Relaxed structures from a DFT study of these cases:
- bis(ethylcyclopentadienyl)ruthenium adsorbed on a full inhibitor layer of ethanol (bound by EtOH → C2H5O* + ½ H2; 5.9 per nm²) on bare Mo(110)
- the reaction Ru(EtCp)2 → C14H17Ru* + H* (by C-H scission; Ru(EtCp)2 = bis(ethylcyclopentadienyl)ruthenium) at a full inhibitor layer of ethanol (bound by EtOH → C2H5O* + ½ H2; 5.9 per nm²) on bare Mo(110)
- the reaction [C2H5O]* + Ru(EtCp)2 → EtCp* + [C2H5O]Ru(EtCp) (Ru(EtCp)2 = bis(ethylcyclopentadienyl)ruthenium) at a full inhibitor layer of ethanol (bound by EtOH → C2H5O* + ½ H2; 5.9 per nm²) on bare Mo(110)
- bis(ethylcyclopentadienyl)ruthenium adsorbed on a full inhibitor layer of ethanol (bound by EtOH → C2H5O* + ½ H2; 5.9 per nm²), less one molecule per cell, on bare Mo(110)
- the reaction Ru(EtCp)2 → C14H17Ru* + H* (by C-H scission; Ru(EtCp)2 = bis(ethylcyclopentadienyl)ruthenium) at a full inhibitor layer of ethanol (bound by EtOH → C2H5O* + ½ H2; 5.9 per nm²), less one molecule per cell, on bare Mo(110)
- the reaction Ru(EtCp)2 → Ru(EtCp)* + EtCp* (Ru(EtCp)2 = bis(ethylcyclopentadienyl)ruthenium) at a full inhibitor layer of ethanol (bound by EtOH → C2H5O* + ½ H2; 5.9 per nm²), less one molecule per cell, on bare Mo(110)
- the reaction [C2H5O]* + Ru(EtCp)2 → EtCp* + [C2H5O]Ru(EtCp) (Ru(EtCp)2 = bis(ethylcyclopentadienyl)ruthenium) at a full inhibitor layer of ethanol (bound by EtOH → C2H5O* + ½ H2; 5.9 per nm²), less one molecule per cell, on bare Mo(110)

They can include metastable forms and reference structures, such as a clean host or a free molecule. Learned potentials proposed many of the starting structures, and made any amorphous part.

A slab (C16H40Mo88O8), relaxed in r2SCAN+rVV10 with the first 44 atoms held:
152
Lattice="12.9631 0 0 -6.1003 11.8623 0 0 0 25" pbc="T T F"
Mo 6.482 0 6
Mo 9.15 0.539 6
Mo 11.819 1.078 6
Mo 1.525 1.618 6
Mo 4.194 2.157 6
Mo 6.863 2.696 6
Mo 9.532 3.235 6
Mo -0.762 3.774 6
Mo 1.906 4.314 6
Mo 4.575 4.853 6
Mo 7.244 5.392 6
Mo -3.05 5.931 6
Mo -0.381 6.47 6
Mo 2.288 7.01 6
Mo 4.957 7.549 6
Mo 7.625 8.088 6
Mo -2.669 8.627 6
Mo 0 9.166 6
Mo 2.669 9.706 6
Mo 5.338 10.245 6
Mo -4.957 10.784 6
Mo -2.288 11.323 6
Mo 0 0 8.223
Mo 2.669 0.539 8.223
Mo 5.338 1.078 8.223
Mo 8.007 1.618 8.223
Mo 10.676 2.157 8.223
Mo 0.381 2.696 8.223
Mo 3.05 3.235 8.223
Mo 5.719 3.774 8.223
Mo 8.388 4.314 8.223
Mo -1.906 4.853 8.223
Mo 0.763 5.392 8.223
Mo 3.431 5.931 8.223
Mo 6.1 6.47 8.223
Mo 8.769 7.01 8.223
Mo -1.525 7.549 8.223
Mo 1.144 8.088 8.223
Mo 3.813 8.627 8.223
Mo 6.482 9.166 8.223
Mo -3.813 9.706 8.223
Mo -1.144 10.245 8.223
Mo 1.525 10.784 8.223
Mo 4.194 11.323 8.223
Mo 1.539 1.596 10.441
Mo 4.191 2.171 10.449
Mo 6.862 2.695 10.443
Mo 9.539 3.228 10.413
Mo 1.901 4.313 10.437
Mo -2.69 8.622 10.427
Mo 2.682 9.714 10.413
Mo -4.96 10.769 10.435
Mo 6.491 0 10.461
Mo 9.165 0.54 10.464
Mo 11.826 1.069 10.473
Mo -0.76 3.774 10.466
Mo 4.572 4.878 10.452
Mo 7.271 5.401 10.452
Mo 9.907 5.923 10.458
Mo -0.389 6.467 10.487
Mo 2.278 7.011 10.484
Mo 4.945 7.553 10.463
Mo 7.614 8.069 10.496
Mo 0.007 9.168 10.476
Mo 5.33 10.251 10.456
Mo -2.264 11.342 10.48
Mo 5.739 3.727 12.533
Mo -0.003 0.091 12.649
Mo 2.543 0.501 12.607
Mo 8.013 1.728 12.555
Mo 0.363 2.8 12.578
Mo 3.113 3.246 12.617
Mo 8.386 4.352 12.644
Mo -1.952 4.703 12.61
Mo 3.399 5.824 12.62
Mo -1.559 7.518 12.617
Mo 1.193 8.158 12.571
Mo 3.888 8.63 12.636
Mo 6.536 9.176 12.593
Mo -3.756 9.776 12.601
Mo -1.219 10.199 12.589
Mo 1.533 10.835 12.629
Mo 4.107 11.222 12.613
Mo 10.626 2.11 12.673
Mo 0.805 5.436 12.742
Mo 6.073 6.392 12.704
Mo 8.842 7.07 12.71
Mo 5.364 1.153 12.754
O 11.282 0.492 14.084
O 3.568 1.616 14.096
O -0.318 4.246 14.109
O 7.747 5.865 14.112
O 4.439 6.975 14.09
O 0.032 7.125 14.059
O 8.104 8.759 14.112
O -0.102 11.323 14.053
C -0.259 7.498 15.414
H -0.776 8.462 15.37
C 11.072 0.121 15.456
C 3.227 1.613 15.488
C -0.218 4.121 15.531
C 7.87 5.782 15.537
C 4.319 6.797 15.505
C 8.135 9.156 15.489
H -2.774 9.761 15.527
H -5.217 10.178 15.535
H 4.851 10.894 15.476
C 0.023 11.216 15.477
H 7.773 0.722 15.619
H 2.149 1.425 15.557
H 3.036 3.747 15.643
H 8.279 3.668 15.627
H 0.386 3.233 15.746
H 10.825 3.168 15.745
H 6.569 4.08 15.716
H 3.339 6.356 15.702
H 0.619 10.321 15.685
H 10.13 0.576 15.783
H 6.195 1.478 15.84
H 5.074 6.069 15.822
H 8.892 6.078 15.798
H -0.963 6.764 15.82
H 1.698 8.277 15.771
H 0.209 0.222 15.883
H -2.177 4.917 15.909
H 0.331 4.986 15.914
H 3.732 8.832 15.854
H -0.978 11.064 15.897
H 3.748 0.778 15.968
C 7.567 4.39 16.037
H 7.182 6.511 15.977
H -3.034 8.079 16
H 5.46 8.546 16.026
H 7.456 8.507 16.046
C 6.781 0.583 16.059
C 3.576 2.932 16.138
H 4.643 3.141 16.051
C -1.593 4.025 16.148
C -3.44 9.089 16.076
C 4.476 8.118 16.219
C 12.229 0.536 16.337
C 0.981 7.614 16.263
H 1.46 6.647 16.42
H -0.7 1.612 16.487
H 6.883 0.479 17.143
H 7.616 4.366 17.129
H -3.469 9.385 17.129
H 3.305 2.915 17.197
H -1.522 3.926 17.235
H 0.723 8.035 17.238
H 12.136 0.056 17.315
H 4.35 7.99 17.298

A slab (C30H58Mo88O8Ru), relaxed in r2SCAN+rVV10 with the first 44 atoms held:
185
Lattice="12.9631 0 0 -6.1003 11.8623 0 0 0 30" pbc="T T F"
Mo 6.482 0 6
Mo 9.15 0.539 6
Mo 11.819 1.078 6
Mo 1.525 1.618 6
Mo 4.194 2.157 6
Mo 6.863 2.696 6
Mo 9.532 3.235 6
Mo -0.762 3.774 6
Mo 1.906 4.314 6
Mo 4.575 4.853 6
Mo 7.244 5.392 6
Mo -3.05 5.931 6
Mo -0.381 6.47 6
Mo 2.288 7.01 6
Mo 4.957 7.549 6
Mo 7.625 8.088 6
Mo -2.669 8.627 6
Mo 0 9.166 6
Mo 2.669 9.706 6
Mo 5.338 10.245 6
Mo -4.957 10.784 6
Mo -2.288 11.323 6
Mo 0 0 8.223
Mo 2.669 0.539 8.223
Mo 5.338 1.078 8.223
Mo 8.007 1.618 8.223
Mo 10.676 2.157 8.223
Mo 0.381 2.696 8.223
Mo 3.05 3.235 8.223
Mo 5.719 3.774 8.223
Mo 8.388 4.314 8.223
Mo -1.906 4.853 8.223
Mo 0.763 5.392 8.223
Mo 3.431 5.931 8.223
Mo 6.1 6.47 8.223
Mo 8.769 7.01 8.223
Mo -1.525 7.549 8.223
Mo 1.144 8.088 8.223
Mo 3.813 8.627 8.223
Mo 6.482 9.166 8.223
Mo -3.813 9.706 8.223
Mo -1.144 10.245 8.223
Mo 1.525 10.784 8.223
Mo 4.194 11.323 8.223
Mo 9.142 0.508 10.436
Mo 1.534 1.601 10.436
Mo 4.184 2.171 10.445
Mo 6.861 2.698 10.45
Mo 9.525 3.212 10.446
Mo -0.753 3.787 10.448
Mo -2.67 8.644 10.404
Mo 2.682 9.72 10.439
Mo -4.972 10.771 10.45
Mo 11.816 1.063 10.456
Mo 1.904 4.315 10.457
Mo 4.58 4.866 10.468
Mo 7.266 5.394 10.458
Mo 9.897 5.93 10.464
Mo -0.379 6.464 10.475
Mo 2.288 6.998 10.481
Mo 4.945 7.555 10.457
Mo 7.614 8.09 10.485
Mo 0.018 9.167 10.469
Mo 5.326 10.248 10.486
Mo -2.271 11.327 10.481
Mo 0.398 11.859 10.47
Mo 10.61 2.167 12.51
Mo 5.738 3.735 12.532
Mo 8.88 7.036 12.546
Mo -0.022 0.149 12.648
Mo 2.55 0.486 12.592
Mo 7.972 1.728 12.629
Mo 0.304 2.726 12.607
Mo 3.116 3.235 12.621
Mo -1.953 4.735 12.611
Mo 3.412 5.825 12.637
Mo -1.528 7.516 12.6
Mo 1.199 8.117 12.577
Mo 3.851 8.59 12.634
Mo 6.564 9.165 12.619
Mo -1.236 10.176 12.597
Mo 1.51 10.81 12.633
Mo 5.327 1.087 12.714
Mo 0.808 5.432 12.735
Mo 6.116 6.478 12.667
Mo -3.771 9.766 12.655
Mo 4.156 11.21 12.71
Mo 8.401 4.314 12.805
H 9.482 1.001 13.607
O 3.589 1.59 14.073
O -0.372 4.259 14.081
O 7.783 6.065 14.083
O 4.479 6.954 14.091
O 0.003 7.164 14.098
O -0.164 11.318 14.064
O 7.919 9.277 14.32
O 5.612 11.463 14.3
H 7.271 1.991 14.545
C 7.59 3.085 14.598
H 6.614 3.564 14.845
H -4.908 11.178 15.09
H 11.14 1.376 15.181
C 11.63 0.424 15.45
H -3.21 7.422 15.405
C -0.145 7.642 15.443
H -0.342 8.716 15.381
C 3.287 1.466 15.468
C -0.567 4.239 15.499
C 7.896 6.359 15.482
C 4.45 6.742 15.509
H 1.532 9.969 15.548
C -5.017 10.142 15.45
C -0.137 11.329 15.501
H 2.2 1.529 15.561
H 9.939 5.683 15.589
H 9.286 2.401 15.728
H -1.463 3.636 15.695
H 7.336 7.278 15.672
H 1.952 11.673 15.702
H 3.585 0.466 15.795
H 5.739 0.481 15.84
H -0.316 0.679 15.775
H 1.546 4.145 15.841
H -0.778 5.262 15.815
H 5.225 6.007 15.751
H 3.485 6.296 15.765
H 1.95 7.824 15.813
C 8.493 3.143 15.853
H 3.723 3.531 15.861
H 8.998 4.103 15.908
C 9.335 6.54 15.894
H -1.036 7.177 15.876
H 5.625 8.487 15.933
H 3.891 8.769 15.95
H -2.941 9.761 15.858
H -0.928 10.666 15.866
H 7.43 5.538 16.028
H 6.985 10.071 15.964
C 1.223 10.917 15.996
H 0.704 2.608 16.066
H 5.058 2.44 16.236
C 0.632 3.684 16.222
C 4.668 8.051 16.225
H 3.814 11.248 16.212
C 3.973 2.547 16.267
C 1.078 7.363 16.277
H 1.262 6.291 16.362
C -3.886 9.829 16.407
C 4.78 11.601 16.57
H -4.045 8.894 16.942
H 9.401 6.658 16.979
H 5.33 10.74 16.954
H -3.804 10.632 17.146
H 1.228 10.823 17.085
C 7.792 2.878 17.157
H 3.66 2.504 17.314
H 0.554 3.877 17.295
H 0.952 7.779 17.28
H 4.654 7.911 17.309
H 10.723 0.436 17.395
H 6.436 4.65 17.475
H 8.637 0.9 17.754
C 6.822 3.704 17.823
C 7.966 1.714 17.974
H -2.135 4.908 18.009
H -1.179 2.367 18.205
C 6.409 3.052 19.025
C 10.382 4.625 18.952
C 7.121 1.818 19.121
Ru 8.546 3.468 19.124
C 11.684 2.393 19.295
H 9.009 6.338 19.417
H 11.343 1.4 19.602
H 0.832 1.965 19.609
H 5.684 3.426 19.731
C 10.659 3.414 19.667
H 0.43 3.687 19.658
C 9.421 5.379 19.693
H 7.034 1.094 19.917
C 0.081 2.689 19.932
C 9.866 3.436 20.859
C 9.101 4.642 20.875
H 0.015 2.652 21.021
H 9.851 2.665 21.615
H 8.407 4.946 21.643

A slab (C30H58Mo88O8Ru), relaxed in r2SCAN+rVV10 with the first 44 atoms held:
185
Lattice="12.9631 0 0 -6.1003 11.8623 0 0 0 30" pbc="T T F"
Mo 6.482 0 6
Mo 9.15 0.539 6
Mo 11.819 1.078 6
Mo 1.525 1.618 6
Mo 4.194 2.157 6
Mo 6.863 2.696 6
Mo 9.532 3.235 6
Mo -0.762 3.774 6
Mo 1.906 4.314 6
Mo 4.575 4.853 6
Mo 7.244 5.392 6
Mo -3.05 5.931 6
Mo -0.381 6.47 6
Mo 2.288 7.01 6
Mo 4.957 7.549 6
Mo 7.625 8.088 6
Mo -2.669 8.627 6
Mo 0 9.166 6
Mo 2.669 9.706 6
Mo 5.338 10.245 6
Mo -4.957 10.784 6
Mo -2.288 11.323 6
Mo 0 0 8.223
Mo 2.669 0.539 8.223
Mo 5.338 1.078 8.223
Mo 8.007 1.618 8.223
Mo 10.676 2.157 8.223
Mo 0.381 2.696 8.223
Mo 3.05 3.235 8.223
Mo 5.719 3.774 8.223
Mo 8.388 4.314 8.223
Mo -1.906 4.853 8.223
Mo 0.763 5.392 8.223
Mo 3.431 5.931 8.223
Mo 6.1 6.47 8.223
Mo 8.769 7.01 8.223
Mo -1.525 7.549 8.223
Mo 1.144 8.088 8.223
Mo 3.813 8.627 8.223
Mo 6.482 9.166 8.223
Mo -3.813 9.706 8.223
Mo -1.144 10.245 8.223
Mo 1.525 10.784 8.223
Mo 4.194 11.323 8.223
Mo 9.148 0.508 10.436
Mo 1.537 1.603 10.437
Mo 4.187 2.172 10.446
Mo 9.524 3.214 10.448
Mo -2.669 8.642 10.404
Mo 2.679 9.724 10.438
Mo -4.967 10.771 10.447
Mo 11.82 1.063 10.452
Mo 6.867 2.699 10.456
Mo -0.752 3.787 10.45
Mo 1.905 4.317 10.456
Mo 4.58 4.867 10.469
Mo 7.268 5.394 10.461
Mo 9.899 5.927 10.467
Mo -0.378 6.464 10.476
Mo 2.288 7.003 10.483
Mo 4.946 7.556 10.454
Mo 7.62 8.092 10.48
Mo 0.015 9.167 10.468
Mo 5.335 10.25 10.477
Mo -2.272 11.326 10.484
Mo 0.397 11.857 10.471
Mo 10.618 2.172 12.502
Mo 5.747 3.732 12.54
Mo 8.88 7.036 12.544
Mo -0.027 0.155 12.645
Mo 2.547 0.488 12.593
Mo 7.999 1.737 12.623
Mo 0.319 2.743 12.604
Mo 3.114 3.242 12.622
Mo -1.943 4.734 12.616
Mo 3.416 5.831 12.639
Mo -1.527 7.517 12.598
Mo 1.199 8.132 12.577
Mo 3.853 8.611 12.631
Mo 6.56 9.169 12.603
Mo -1.232 10.184 12.596
Mo 1.515 10.827 12.65
Mo 5.31 1.103 12.711
Mo 0.819 5.437 12.739
Mo 6.116 6.486 12.658
Mo -3.783 9.769 12.664
Mo 4.166 11.22 12.707
Mo 8.414 4.309 12.82
H 8.717 0.163 13.69
O 3.574 1.603 14.076
O -0.365 4.267 14.09
O 7.782 6.07 14.079
O 4.48 6.965 14.09
O 0.011 7.173 14.096
O -0.181 11.33 14.061
O 7.872 9.336 14.325
O 5.553 11.571 14.295
H 7.273 2.007 14.549
C 7.584 3.098 14.606
H 6.598 3.575 14.83
H 10.976 1.486 15.1
H -4.959 11.244 15.089
C 11.514 0.569 15.409
H -3.233 7.466 15.41
C -0.151 7.656 15.438
H -0.356 8.728 15.369
C -5.095 10.21 15.448
C 3.244 1.504 15.468
H 2.158 1.597 15.536
C -0.572 4.266 15.507
C 7.88 6.387 15.475
C 4.439 6.773 15.509
C -0.222 11.331 15.499
H 9.925 5.728 15.611
H 7.312 7.305 15.644
H 1.467 9.999 15.607
H -0.451 0.891 15.734
H -1.46 3.653 15.705
H 3.508 0.501 15.813
H 5.634 0.481 15.831
H 9.243 2.419 15.787
H 3.725 3.563 15.843
H -0.803 5.291 15.803
H 5.21 6.04 15.769
H 3.471 6.332 15.764
H 1.938 7.864 15.828
H -1.031 10.666 15.815
C 8.456 3.171 15.882
H 8.972 4.126 15.931
H 1.541 4.197 15.86
C 9.313 6.584 15.901
H -1.042 7.187 15.867
H 5.618 8.518 15.937
H 3.885 8.81 15.918
H -3.041 9.807 15.932
H 6.886 10.157 15.925
H 1.84 11.698 15.883
H 7.413 5.572 16.027
C 1.107 10.918 16.075
H 0.709 2.666 16.155
C 4.653 8.09 16.214
H 3.748 11.319 16.17
H 5.025 2.445 16.257
C 3.942 2.577 16.267
C 0.628 3.747 16.258
C 1.067 7.392 16.283
H 1.262 6.323 16.372
C -4.005 9.879 16.445
C 4.682 11.742 16.539
H 9.364 6.712 16.986
H -4.194 8.937 16.96
H 5.277 10.929 16.958
C 7.73 2.934 17.178
H -3.943 10.672 17.196
H 1.024 10.768 17.155
H 10.566 0.591 17.338
H 3.608 2.555 17.307
H 0.544 3.989 17.32
H 0.927 7.807 17.285
H 4.618 7.961 17.3
H 6.416 4.743 17.469
H 8.512 0.937 17.804
C 6.775 3.79 17.827
C 7.864 1.773 18.009
H -2.188 4.953 18.027
H -1.234 2.419 18.202
C 6.336 3.162 19.033
C 10.331 4.666 18.971
C 7.014 1.912 19.148
Ru 8.484 3.526 19.143
C 11.621 2.425 19.291
H 8.977 6.389 19.455
H 11.27 1.429 19.576
H 0.763 1.974 19.612
C 10.602 3.448 19.674
H 5.615 3.562 19.729
H 0.375 3.698 19.687
C 9.381 5.424 19.722
H 6.902 1.198 19.95
C 0.016 2.699 19.942
C 9.814 3.467 20.871
C 9.062 4.681 20.9
H -0.058 2.644 21.03
H 9.797 2.691 21.621
H 8.375 4.985 21.675

A slab (C16H40Mo88O8), relaxed in r2SCAN+rVV10 with the first 44 atoms held:
152
Lattice="12.9631 0 0 -6.1003 11.8623 0 0 0 25" pbc="T T F"
Mo 6.482 0 6
Mo 9.15 0.539 6
Mo 11.819 1.078 6
Mo 1.525 1.618 6
Mo 4.194 2.157 6
Mo 6.863 2.696 6
Mo 9.532 3.235 6
Mo -0.762 3.774 6
Mo 1.906 4.314 6
Mo 4.575 4.853 6
Mo 7.244 5.392 6
Mo -3.05 5.931 6
Mo -0.381 6.47 6
Mo 2.288 7.01 6
Mo 4.957 7.549 6
Mo 7.625 8.088 6
Mo -2.669 8.627 6
Mo 0 9.166 6
Mo 2.669 9.706 6
Mo 5.338 10.245 6
Mo -4.957 10.784 6
Mo -2.288 11.323 6
Mo 0 0 8.223
Mo 2.669 0.539 8.223
Mo 5.338 1.078 8.223
Mo 8.007 1.618 8.223
Mo 10.676 2.157 8.223
Mo 0.381 2.696 8.223
Mo 3.05 3.235 8.223
Mo 5.719 3.774 8.223
Mo 8.388 4.314 8.223
Mo -1.906 4.853 8.223
Mo 0.763 5.392 8.223
Mo 3.431 5.931 8.223
Mo 6.1 6.47 8.223
Mo 8.769 7.01 8.223
Mo -1.525 7.549 8.223
Mo 1.144 8.088 8.223
Mo 3.813 8.627 8.223
Mo 6.482 9.166 8.223
Mo -3.813 9.706 8.223
Mo -1.144 10.245 8.223
Mo 1.525 10.784 8.223
Mo 4.194 11.323 8.223
Mo 9.151 0.522 10.447
Mo 1.534 1.596 10.443
Mo 4.186 2.169 10.448
Mo 6.859 2.692 10.446
Mo 9.541 3.211 10.428
Mo 9.9 5.93 10.45
Mo -2.685 8.621 10.435
Mo 2.688 9.724 10.431
Mo -4.968 10.774 10.449
Mo 6.498 -0.001 10.467
Mo 11.818 1.056 10.463
Mo -0.751 3.782 10.456
Mo 1.895 4.311 10.455
Mo 4.568 4.874 10.452
Mo 7.268 5.396 10.455
Mo -0.386 6.463 10.481
Mo 2.279 7.007 10.478
Mo 4.94 7.545 10.452
Mo 7.608 8.072 10.508
Mo 0.012 9.17 10.476
Mo 5.331 10.251 10.467
Mo -2.261 11.341 10.475
Mo 10.565 2.149 12.53
Mo 5.736 3.723 12.543
Mo 2.562 0.486 12.608
Mo 8.002 1.717 12.575
Mo 0.292 2.707 12.608
Mo 3.112 3.239 12.616
Mo -1.97 4.776 12.594
Mo 3.393 5.818 12.618
Mo -1.561 7.505 12.627
Mo 1.198 8.138 12.566
Mo 3.873 8.588 12.627
Mo 6.536 9.124 12.571
Mo -3.734 9.784 12.6
Mo -1.205 10.205 12.59
Mo 1.566 10.839 12.638
Mo -0.005 0.125 12.67
Mo 5.377 1.142 12.733
Mo 8.361 4.375 12.654
Mo 0.788 5.438 12.725
Mo 6.077 6.385 12.704
Mo 8.871 7.061 12.741
Mo 4.172 11.203 12.687
O 3.613 1.582 14.078
O -0.393 4.253 14.053
O 7.727 5.87 14.125
O 4.436 6.941 14.09
O 0.02 7.179 14.089
O 8.086 8.804 14.096
O -0.094 11.347 14.057
O 5.606 11.414 14.297
H 10.942 1.218 15.255
H -0.429 8.729 15.343
C -0.234 7.654 15.419
H -5.124 10.338 15.425
C 11.615 0.367 15.461
C 3.37 1.51 15.485
C -0.612 4.196 15.467
C 7.671 5.681 15.543
C 4.255 6.716 15.495
C 8.086 9.27 15.453
C -0.023 11.423 15.492
H 2.288 1.541 15.626
H -1.486 3.557 15.63
H 3.259 6.286 15.634
H -2.759 9.557 15.586
H 1.651 10.074 15.643
H 2.083 11.787 15.615
H -0.355 0.783 15.673
H 9.136 4.119 15.674
H 6.845 4.986 15.737
H 3.714 0.536 15.845
H 5.838 0.587 15.781
H 3.697 3.606 15.803
H -0.864 5.203 15.805
H 9.803 5.75 15.802
H 4.985 5.966 15.815
H -1.159 7.183 15.77
H 3.726 8.762 15.844
H 0.754 2.617 15.908
H 1.488 4.22 15.925
H -0.79 10.76 15.908
H 7.432 6.647 16.001
H 1.815 7.862 15.984
H 7.285 8.749 15.986
C 1.354 11.066 15.993
H 5.134 2.62 16.058
C 8.96 5.117 16.087
H 5.42 8.406 16.127
C -3.551 9.039 16.134
C 4.051 2.652 16.204
C 0.592 3.656 16.191
H -3.305 7.976 16.158
C 4.411 8.011 16.246
C 0.911 7.386 16.36
H 4.051 10.978 16.421
H 1.098 6.317 16.467
C 5.014 11.436 16.648
H 5.717 10.645 16.912
H 1.374 11.079 17.087
H 8.908 5.052 17.177
H -3.592 9.417 17.159
H 3.833 2.612 17.275
H 0.439 3.707 17.273
H 0.685 7.801 17.346
H 4.206 7.877 17.312
H 10.991 0.231 17.514

A slab (C30H58Mo88O8Ru), relaxed in r2SCAN+rVV10 with the first 44 atoms held:
185
Lattice="12.9631 0 0 -6.1003 11.8623 0 0 0 30" pbc="T T F"
Mo 6.482 0 6
Mo 9.15 0.539 6
Mo 11.819 1.078 6
Mo 1.525 1.618 6
Mo 4.194 2.157 6
Mo 6.863 2.696 6
Mo 9.532 3.235 6
Mo -0.762 3.774 6
Mo 1.906 4.314 6
Mo 4.575 4.853 6
Mo 7.244 5.392 6
Mo -3.05 5.931 6
Mo -0.381 6.47 6
Mo 2.288 7.01 6
Mo 4.957 7.549 6
Mo 7.625 8.088 6
Mo -2.669 8.627 6
Mo 0 9.166 6
Mo 2.669 9.706 6
Mo 5.338 10.245 6
Mo -4.957 10.784 6
Mo -2.288 11.323 6
Mo 0 0 8.223
Mo 2.669 0.539 8.223
Mo 5.338 1.078 8.223
Mo 8.007 1.618 8.223
Mo 10.676 2.157 8.223
Mo 0.381 2.696 8.223
Mo 3.05 3.235 8.223
Mo 5.719 3.774 8.223
Mo 8.388 4.314 8.223
Mo -1.906 4.853 8.223
Mo 0.763 5.392 8.223
Mo 3.431 5.931 8.223
Mo 6.1 6.47 8.223
Mo 8.769 7.01 8.223
Mo -1.525 7.549 8.223
Mo 1.144 8.088 8.223
Mo 3.813 8.627 8.223
Mo 6.482 9.166 8.223
Mo -3.813 9.706 8.223
Mo -1.144 10.245 8.223
Mo 1.525 10.784 8.223
Mo 4.194 11.323 8.223
Mo 9.146 0.544 10.429
Mo 11.839 1.06 10.446
Mo 1.533 1.604 10.45
Mo -2.68 8.633 10.396
Mo 2.666 9.71 10.449
Mo 6.49 0.004 10.466
Mo 4.197 2.166 10.453
Mo 6.865 2.709 10.473
Mo 9.533 3.214 10.476
Mo -0.739 3.774 10.488
Mo 1.909 4.31 10.455
Mo 4.577 4.884 10.461
Mo 7.246 5.418 10.453
Mo 9.907 5.918 10.488
Mo -0.383 6.475 10.462
Mo 2.267 6.999 10.472
Mo 4.936 7.552 10.469
Mo 7.622 8.069 10.463
Mo -0.003 9.162 10.47
Mo 5.327 10.24 10.459
Mo -4.978 10.759 10.455
Mo -2.276 11.332 10.471
Mo 5.771 3.691 12.531
Mo 3.721 8.596 12.548
Mo 0.006 0.097 12.599
Mo 2.568 0.463 12.582
Mo 10.681 2.154 12.645
Mo 3.156 3.193 12.572
Mo -1.975 4.787 12.624
Mo 8.842 7.07 12.551
Mo -1.516 7.497 12.613
Mo 1.185 8.098 12.582
Mo -3.779 9.759 12.625
Mo -1.226 10.158 12.568
Mo 1.499 10.878 12.61
Mo 4.09 11.34 12.571
Mo 8.038 1.684 12.664
Mo 0.338 2.721 12.665
Mo 0.797 5.367 12.72
Mo 3.473 5.821 12.662
Mo 6.516 9.111 12.692
Mo 5.394 1.096 12.753
Mo 8.372 4.355 12.795
Mo 6.059 6.532 12.754
O 5.676 10.72 13.935
O 3.608 1.537 14.042
O 7.767 6.067 14.064
O 0.076 7.003 14.061
O -0.157 11.231 14.058
O 8.026 9.144 14.296
O 0.545 4.041 14.378
O 4.737 6.196 14.374
Ru 9.529 3.122 14.565
H 2.431 3.434 14.946
H 3.611 9.148 14.878
H -5.092 10.974 15.249
C 1.62 4.075 15.321
H 4.183 4.434 15.261
H 5.906 4.735 15.276
H 2.034 5.09 15.343
H -3.354 7.749 15.254
C 5.087 10.679 15.253
H 4.315 11.453 15.269
C 3.389 1.22 15.445
C 4.925 5.218 15.403
H -2.858 6.05 15.374
H 5.2 8.514 15.382
C -4.694 9.968 15.449
H 3.425 0.132 15.526
C 7.982 6.342 15.469
C 0.01 7.07 15.498
C 4.487 9.324 15.534
H -0.293 9.778 15.494
H -3.605 10.086 15.54
C -0.153 10.861 15.454
H 11.842 1.555 15.629
H 1.984 10.764 15.637
H 2.371 1.52 15.702
C 9.398 6.796 15.74
H 7.265 7.114 15.743
H 1.461 8.639 15.742
H 5.401 1.817 15.811
H 2.148 7.025 15.766
H -0.846 7.702 15.761
H 7.385 0.496 15.907
H -0.198 6.06 15.859
C 11.022 2.139 16.021
H -1.121 4.205 15.98
H 7.757 5.422 16.01
H 5.846 10.955 15.988
H -1.001 11.327 15.953
C 1.288 7.617 16.082
C 1.138 11.294 16.087
C 11.025 3.549 16.213
C 4.428 1.876 16.31
H 9.425 0.636 16.446
C 9.747 1.661 16.424
H 4.208 2.926 16.49
H 4.112 9.276 16.561
H 0.695 2.697 16.702
C 1.238 3.642 16.716
H 6.699 9.083 16.674
C 9.778 3.908 16.785
C 4.789 5.816 16.786
H -3.414 6.919 16.816
C 7.731 9.418 16.756
C 8.976 2.754 16.912
H 3.801 6.259 16.923
H 5.537 6.589 16.971
H 6.954 2.071 17.145
H 9.498 4.882 17.14
H 8.33 8.594 17.133
H 0.614 4.382 17.22
H 1.234 7.615 17.174
H 1.122 11.11 17.165
H 4.48 1.379 17.282
H 2.137 3.497 17.321
H 4.914 5.034 17.54
H -5.197 10.212 17.5
H 0.489 0.677 17.6
C 7.687 2.686 17.662
H 7.256 3.691 17.73
H -3.202 10.619 18.533
C 0.645 0.668 18.694
C -3.017 11.626 18.885
C 2.1 0.797 19.016
H 8.329 1.115 19.014
H 11.667 1.576 19.039
H 0.032 2.731 19.013
H -5.804 11.54 19.016
C 7.907 2.12 19.069
C -0.253 1.726 19.326
C 4.292 0.25 19.373
H -0.88 11.562 19.453
C 2.742 1.925 19.576
H 6.964 2.061 19.612
H 8.604 2.74 19.636
C 4.08 1.598 19.804
H 2.266 2.859 19.839
H 4.816 2.242 20.267
H -0.181 1.687 20.414
